Relaxed structures from a DFT study of the reaction O-Si(nPr)(OMe)2* + H2O + H2O → O-Si(nPr)(OH)(OMe)* + MeOH + H2O (co-reactant's ligand exchange; following O-H* + Si(nPr)(OMe)3 → O-Si(nPr)(OMe)2* + MeOH; the grafted Si is bonded to one O of the surface) on α-cristobalite SiO2(101) with 4.9 single silanols per nm²

They can include metastable forms and reference structures, such as a clean host or a free molecule. Learned potentials proposed many of the starting structures, and made any amorphous part.

A slab (C4H26O66Si33), relaxed in r2SCAN+rVV10 with the first 40 atoms held:
129
Lattice="12.8567 0 0 -2.0524 12.6918 0 0 0 27.5" pbc="T T F"
H 7.08 2.814 6
H 3.353 5.987 6
H -0.375 9.16 6
H 8.755 12.333 6
H 1.73 0.184 6.474
H 10.859 3.357 6.474
H 7.132 6.53 6.474
H 3.405 9.703 6.474
O 5.86 1.102 7.332
O 2.133 4.275 7.332
O 11.262 7.448 7.332
O 7.535 10.621 7.332
Si 6.589 2.542 7.355
Si 2.862 5.715 7.355
Si -0.866 8.888 7.355
Si 8.264 12.061 7.355
Si 2.254 0.295 7.843
O 9.267 0.518 7.773
Si 11.383 3.467 7.843
O 5.539 3.691 7.773
Si 7.656 6.64 7.843
O 1.812 6.864 7.773
Si 3.929 9.813 7.843
O 10.941 10.037 7.773
O 0 2.816 7.898
O 9.129 5.989 7.898
O 5.402 9.162 7.898
O 1.675 12.335 7.898
Si 5.232 0.017 8.345
O 2.383 1.84 8.29
Si 1.505 3.19 8.345
O 11.512 5.013 8.29
Si 10.634 6.363 8.345
O 7.785 8.186 8.29
Si 6.907 9.536 8.345
O 4.058 11.358 8.29
O 7.806 2.577 8.414
O 4.078 5.75 8.414
O 0.351 8.923 8.414
O 9.481 12.096 8.414
Si 10.774 11.237 8.845
Si 9.11 1.721 8.85
O 10.408 2.679 8.863
Si 5.378 4.891 8.851
O 6.68 5.848 8.863
Si 1.651 8.065 8.855
O 2.952 9.022 8.864
O -0.773 12.185 8.867
O 5.24 0.625 9.842
O 1.537 3.829 9.825
O 10.683 7.012 9.818
O 6.907 10.181 9.827
O 5.196 4.298 10.343
O 10.502 10.655 10.323
O 8.953 1.152 10.353
O 1.471 7.497 10.359
O 9.245 5.309 11.191
O 5.489 8.504 11.25
Si 4.618 0.391 11.313
O 0.169 2.106 11.25
Si 0.904 3.55 11.277
Si 10.015 6.731 11.251
Si 6.277 9.918 11.287
O 1.773 11.669 11.328
O -0.146 4.729 11.63
O 8.974 7.912 11.595
O 3.614 1.602 11.674
O 5.268 11.11 11.695
Si 11.053 10.802 11.833
Si 9.461 1.364 11.878
Si 5.701 4.51 11.868
Si 1.949 7.678 11.897
O -0.336 10.138 11.908
O 10.929 0.744 12.123
O 7.179 3.899 12.09
O 3.425 7.075 12.135
O 5.818 6.078 12.224
O 9.577 2.928 12.264
Si 8.719 4.29 12.343
O 2.038 9.235 12.327
O -1.635 12.352 12.258
O 5.804 0.405 12.412
Si 12.486 1.066 12.378
O 2.069 3.601 12.395
O 11.172 6.742 12.383
Si 4.976 7.446 12.37
O 7.46 9.914 12.387
Si 1.148 10.584 12.353
Si 8.762 9.031 12.746
O 8.407 0.601 12.827
Si 3.388 2.752 12.799
O 4.672 3.738 12.844
Si -0.371 5.875 12.752
O 0.906 6.867 12.837
O 10.044 10.014 12.821
Si 5.1 12.282 12.801
O -0.126 1.724 13.849
O 8.919 5.014 13.794
O 1.102 11.21 13.834
O 5.181 8.084 13.85
H 0.791 1.724 14.16
O 3.033 2.12 14.244
H 9.811 4.954 14.162
O -0.726 5.188 14.187
H 8.694 7.374 14.244
H 6.09 8.197 14.157
O 8.431 8.299 14.162
O 4.962 11.736 14.32
H -0.324 4.334 14.379
H 4.456 10.939 14.549
H 3.663 1.499 14.668
H -0.705 9.503 14.836
H 5.524 0.104 15.104
H 1.63 8.629 15.143
H 3.367 8.286 15.268
H 10.949 10.697 15.299
Si 1.74 11.415 15.321
O 4.591 0.158 15.37
O 2.888 10.263 15.541
C 2.55 8.874 15.681
C -1.315 9.858 15.67
H 10.847 9.058 15.931
H -0.224 12.35 16.321
C 0.413 11.501 16.602
H 2.423 8.636 16.739
C -0.471 10.273 16.866
H 0.147 9.432 17.195
H 0.915 11.808 17.526
H -1.133 10.502 17.706

A slab (C4H26O66Si33), relaxed in r2SCAN+rVV10 with the first 40 atoms held:
129
Lattice="12.8567 0 0 -2.0524 12.6918 0 0 0 27.5" pbc="T T F"
H 7.08 2.814 6
H 3.353 5.987 6
H -0.375 9.16 6
H 8.755 12.333 6
H 1.73 0.184 6.474
H 10.859 3.357 6.474
H 7.132 6.53 6.474
H 3.405 9.703 6.474
O 5.86 1.102 7.332
O 2.133 4.275 7.332
O 11.262 7.448 7.332
O 7.535 10.621 7.332
Si 6.589 2.542 7.355
Si 2.862 5.715 7.355
Si -0.866 8.888 7.355
Si 8.264 12.061 7.355
Si 2.254 0.295 7.843
O 9.267 0.518 7.773
Si 11.383 3.467 7.843
O 5.539 3.691 7.773
Si 7.656 6.64 7.843
O 1.812 6.864 7.773
Si 3.929 9.813 7.843
O 10.941 10.037 7.773
O 0 2.816 7.898
O 9.129 5.989 7.898
O 5.402 9.162 7.898
O 1.675 12.335 7.898
Si 5.232 0.017 8.345
O 2.383 1.84 8.29
Si 1.505 3.19 8.345
O 11.512 5.013 8.29
Si 10.634 6.363 8.345
O 7.785 8.186 8.29
Si 6.907 9.536 8.345
O 4.058 11.358 8.29
O 7.806 2.577 8.414
O 4.078 5.75 8.414
O 0.351 8.923 8.414
O 9.481 12.096 8.414
Si 10.774 11.237 8.846
Si 9.109 1.721 8.851
O 10.408 2.679 8.863
Si 5.378 4.891 8.852
O 6.68 5.848 8.863
Si 1.65 8.064 8.852
O 2.952 9.021 8.865
O -0.773 12.185 8.867
O 5.252 0.644 9.834
O 1.538 3.825 9.826
O 10.682 7.009 9.82
O 6.905 10.173 9.831
O 5.192 4.306 10.347
O 10.504 10.658 10.327
O 8.952 1.152 10.354
O 1.464 7.484 10.35
O 0.155 2.104 11.245
O 9.239 5.308 11.193
O 1.78 11.654 11.249
Si 4.615 0.382 11.293
Si 0.9 3.543 11.275
Si 10.016 6.728 11.254
O 5.502 8.491 11.269
Si 6.284 9.909 11.296
O -0.144 4.726 11.627
O 8.982 7.913 11.603
O 3.6 1.579 11.67
O 5.27 11.097 11.707
Si 11.058 10.807 11.837
Si 9.45 1.362 11.883
Si 5.694 4.504 11.874
Si 1.946 7.67 11.885
O -0.328 10.15 11.911
O 10.917 0.742 12.134
O 7.173 3.896 12.09
O 3.42 7.063 12.121
O 9.569 2.926 12.27
Si 8.712 4.29 12.344
O 5.807 6.067 12.255
O 2.044 9.23 12.297
Si 1.171 10.59 12.307
O -1.641 12.356 12.265
O 5.787 0.383 12.407
Si 12.476 1.069 12.38
O 2.064 3.583 12.394
O 11.172 6.732 12.386
Si 4.966 7.439 12.384
O 7.473 9.916 12.391
O 8.389 0.601 12.827
Si 3.382 2.731 12.796
O 4.668 3.714 12.84
Si -0.368 5.868 12.753
O 0.904 6.868 12.833
Si 8.774 9.032 12.755
O 10.059 10.013 12.834
Si 5.087 12.274 12.806
O -0.131 1.736 13.847
O 8.91 5.016 13.795
O 1.194 11.268 13.76
O 5.138 8.083 13.867
H 0.786 1.73 14.158
O 3.023 2.103 14.242
H 9.8 4.953 14.168
O -0.709 5.175 14.187
H 8.695 7.373 14.248
H 6.042 8.203 14.185
O 8.451 8.304 14.174
O 4.943 11.732 14.327
H -0.336 4.302 14.352
H 4.452 10.922 14.542
H 3.648 1.494 14.685
H 1.854 8.519 14.921
H -1.225 10.918 14.893
H 5.498 0.1 15.211
Si 1.72 11.404 15.296
O 4.56 0.144 15.46
H -0.569 9.481 15.634
O 2.854 10.246 15.554
H 3.41 8.284 15.732
C 2.495 8.871 15.734
C -0.912 10.499 15.852
H 9.936 9.855 16.352
C 0.248 11.339 16.408
H -0.094 12.368 16.576
H 1.973 8.739 16.686
C 10.746 10.441 16.789
H 10.365 11.445 16.989
H 0.554 10.97 17.394
H 11.015 9.99 17.747

A slab (C4H26O66Si33), relaxed in r2SCAN+rVV10 with the first 40 atoms held:
129
Lattice="12.8567 0 0 -2.0524 12.6918 0 0 0 27.5" pbc="T T F"
H 7.08 2.814 6
H 3.353 5.987 6
H -0.375 9.16 6
H 8.755 12.333 6
H 1.73 0.184 6.474
H 10.859 3.357 6.474
H 7.132 6.53 6.474
H 3.405 9.703 6.474
O 5.86 1.102 7.332
O 2.133 4.275 7.332
O 11.262 7.448 7.332
O 7.535 10.621 7.332
Si 6.589 2.542 7.355
Si 2.862 5.715 7.355
Si -0.866 8.888 7.355
Si 8.264 12.061 7.355
Si 2.254 0.294 7.843
O 9.266 0.518 7.774
Si 11.383 3.467 7.843
O 5.539 3.691 7.774
Si 7.656 6.64 7.843
O 1.812 6.864 7.774
Si 3.929 9.813 7.843
O 10.942 10.037 7.774
O 0 2.816 7.898
O 9.129 5.989 7.898
O 5.402 9.162 7.898
O 1.675 12.335 7.898
Si 5.232 0.017 8.345
O 2.383 1.84 8.29
Si 1.505 3.19 8.345
O 11.512 5.013 8.29
Si 10.634 6.363 8.345
O 7.785 8.186 8.29
Si 6.907 9.536 8.345
O 4.058 11.358 8.29
O 7.806 2.577 8.414
O 4.078 5.75 8.414
O 0.351 8.923 8.414
O 9.48 12.096 8.414
Si 10.773 11.237 8.846
Si 9.109 1.721 8.851
O 10.408 2.679 8.863
Si 5.377 4.891 8.853
O 6.679 5.847 8.864
Si 1.65 8.064 8.853
O 2.952 9.021 8.865
O -0.774 12.185 8.867
O 5.251 0.639 9.837
O 1.535 3.827 9.826
O 10.684 7.01 9.819
O 6.907 10.177 9.83
O 5.191 4.303 10.346
O 10.502 10.654 10.325
O 8.954 1.15 10.353
O 1.467 7.486 10.352
O 9.249 5.31 11.198
Si 4.623 0.382 11.301
O 0.167 2.107 11.253
Si 0.907 3.548 11.281
Si 10.023 6.73 11.257
O 5.514 8.492 11.267
Si 6.29 9.913 11.296
O 1.786 11.655 11.271
O -0.137 4.728 11.641
O 8.988 7.914 11.605
O 3.61 1.581 11.676
O 5.275 11.098 11.709
Si 11.065 10.803 11.831
Si 9.461 1.359 11.878
Si 5.703 4.501 11.871
Si 1.957 7.669 11.884
O -0.323 10.14 11.896
O 10.929 0.737 12.121
O 7.183 3.891 12.076
O 3.432 7.063 12.114
O 5.82 6.065 12.246
O 9.581 2.924 12.264
Si 8.72 4.284 12.342
O 2.053 9.228 12.302
Si 1.171 10.581 12.313
O -1.626 12.353 12.253
O 5.798 0.386 12.411
Si 12.486 1.063 12.379
O 2.077 3.592 12.393
O 11.181 6.74 12.387
Si 4.979 7.436 12.379
O 7.481 9.921 12.388
O 8.403 0.6 12.826
Si 3.391 2.735 12.799
O 4.68 3.714 12.843
Si -0.36 5.878 12.761
O 0.919 6.868 12.836
Si 8.781 9.037 12.753
O 10.068 10.016 12.834
Si 5.099 12.276 12.81
O 8.908 5.003 13.797
O 1.162 11.238 13.779
O -0.13 1.712 13.853
O 5.153 8.075 13.862
H 0.786 1.71 14.166
O 3.028 2.107 14.244
H 9.791 4.928 14.182
O -0.709 5.202 14.201
H 8.699 7.38 14.25
H 6.058 8.209 14.173
O 8.456 8.31 14.174
O 4.964 11.738 14.331
H -0.281 4.366 14.413
H 4.442 10.951 14.563
H 3.643 1.481 14.678
H -0.169 9.016 14.799
H 2.225 8.376 14.942
H -1.305 11.237 15.049
H 5.485 0.105 15.189
H 11.011 8.809 15.287
Si 1.736 11.367 15.296
O 4.546 0.128 15.436
O 2.927 10.257 15.514
C -0.881 9.204 15.609
C 2.7 8.872 15.79
C -0.988 10.687 15.94
H 3.666 8.407 15.968
H -0.554 8.628 16.479
C 0.316 11.297 16.48
H 2.068 8.759 16.674
H 11.078 10.831 16.682
H 0.138 12.332 16.797
H 0.633 10.77 17.387

A slab (C4H26O66Si33), relaxed in r2SCAN+rVV10 with the first 40 atoms held:
129
Lattice="12.8567 0 0 -2.0524 12.6918 0 0 0 27.5" pbc="T T F"
H 7.08 2.814 6
H 3.353 5.987 6
H -0.375 9.16 6
H 8.755 12.333 6
H 1.73 0.184 6.474
H 10.859 3.357 6.474
H 7.132 6.53 6.474
H 3.405 9.703 6.474
O 5.86 1.102 7.332
O 2.133 4.275 7.332
O 11.262 7.448 7.332
O 7.535 10.621 7.332
Si 6.589 2.542 7.355
Si 2.862 5.715 7.355
Si -0.866 8.888 7.355
Si 8.264 12.061 7.355
Si 2.254 0.295 7.843
O 9.267 0.518 7.773
Si 11.383 3.467 7.843
O 5.539 3.691 7.773
Si 7.656 6.64 7.843
O 1.812 6.864 7.773
Si 3.929 9.813 7.843
O 10.941 10.037 7.773
O 0 2.816 7.898
O 9.129 5.989 7.898
O 5.402 9.162 7.898
O 1.675 12.335 7.898
Si 5.232 0.017 8.345
O 2.383 1.84 8.29
Si 1.505 3.19 8.345
O 11.512 5.013 8.29
Si 10.634 6.363 8.345
O 7.785 8.186 8.29
Si 6.907 9.536 8.345
O 4.058 11.358 8.29
O 7.806 2.577 8.414
O 4.078 5.75 8.414
O 0.351 8.923 8.414
O 9.481 12.096 8.414
Si 9.111 1.724 8.841
Si 1.644 8.062 8.847
Si 10.775 11.239 8.842
O 10.408 2.681 8.862
Si 5.376 4.892 8.86
O 6.68 5.846 8.863
O 2.952 9.015 8.868
O -0.772 12.186 8.866
O 1.562 3.847 9.813
O 10.658 7.015 9.821
O 5.275 0.617 9.851
O 6.924 10.124 9.851
O 8.966 1.134 10.335
O 1.394 7.469 10.328
O 10.515 10.668 10.326
O 5.191 4.332 10.366
O 0.207 2.094 11.186
O 9.222 5.346 11.229
Si 4.658 0.329 11.316
Si 0.937 3.537 11.262
Si 10.023 6.75 11.277
Si 6.329 9.877 11.329
O 1.85 11.59 11.269
O 5.521 8.478 11.364
O -0.129 4.69 11.633
O 3.632 1.51 11.702
O 9.019 7.948 11.667
O 5.338 11.109 11.683
Si 9.513 1.382 11.837
Si 1.936 7.601 11.842
Si -1.744 10.829 11.816
Si 5.697 4.493 11.902
O 3.412 6.967 11.946
O -0.292 10.13 11.859
O 10.974 0.746 12.082
O 7.18 3.878 12.075
O 9.611 2.946 12.2
O -1.558 12.38 12.229
Si 12.533 1.077 12.335
Si 8.716 4.285 12.348
O 5.791 6.046 12.346
O 2.076 9.153 12.284
Si 1.21 10.516 12.297
O 2.107 3.554 12.373
O 11.208 6.721 12.375
Si 4.901 7.394 12.408
O 7.51 9.914 12.433
O 5.823 0.325 12.452
O 8.465 0.625 12.804
Si 3.4 2.679 12.806
Si -0.357 5.833 12.758
O 0.932 6.809 12.833
Si 8.85 9.082 12.814
O 10.112 10.091 12.841
Si 5.173 12.291 12.768
O 4.69 3.656 12.853
O -0.104 1.773 13.792
O 8.869 4.923 13.833
O 1.209 11.156 13.769
O 4.964 7.971 13.919
H 0.806 1.763 14.13
O 2.995 2.052 14.243
H 9.767 5.041 14.167
O -0.712 5.136 14.185
H -0.398 4.235 14.319
H 4.259 8.526 14.277
O 8.756 8.462 14.303
O 5.104 11.687 14.294
H 8.164 7.719 14.446
H 3.455 1.286 14.641
H 5.963 11.58 14.713
H -0.973 9.68 14.905
H 3.931 10.699 14.992
H -0.879 12.186 15.07
O 3.173 10.183 15.339
Si 1.764 11.006 15.291
H 10.365 11.577 15.414
O 2.006 12.603 15.661
C -1.462 11.584 15.772
C -0.906 10.171 15.88
C 0.547 10.131 16.375
H 0.888 9.095 16.465
H -1.535 9.583 16.553
H -1.442 12.093 16.74
H 4.843 1.4 16.822
C 4.654 0.33 16.888
H 3.549 12.503 17.057
H 0.608 10.549 17.388
H 3.984 0.14 17.73
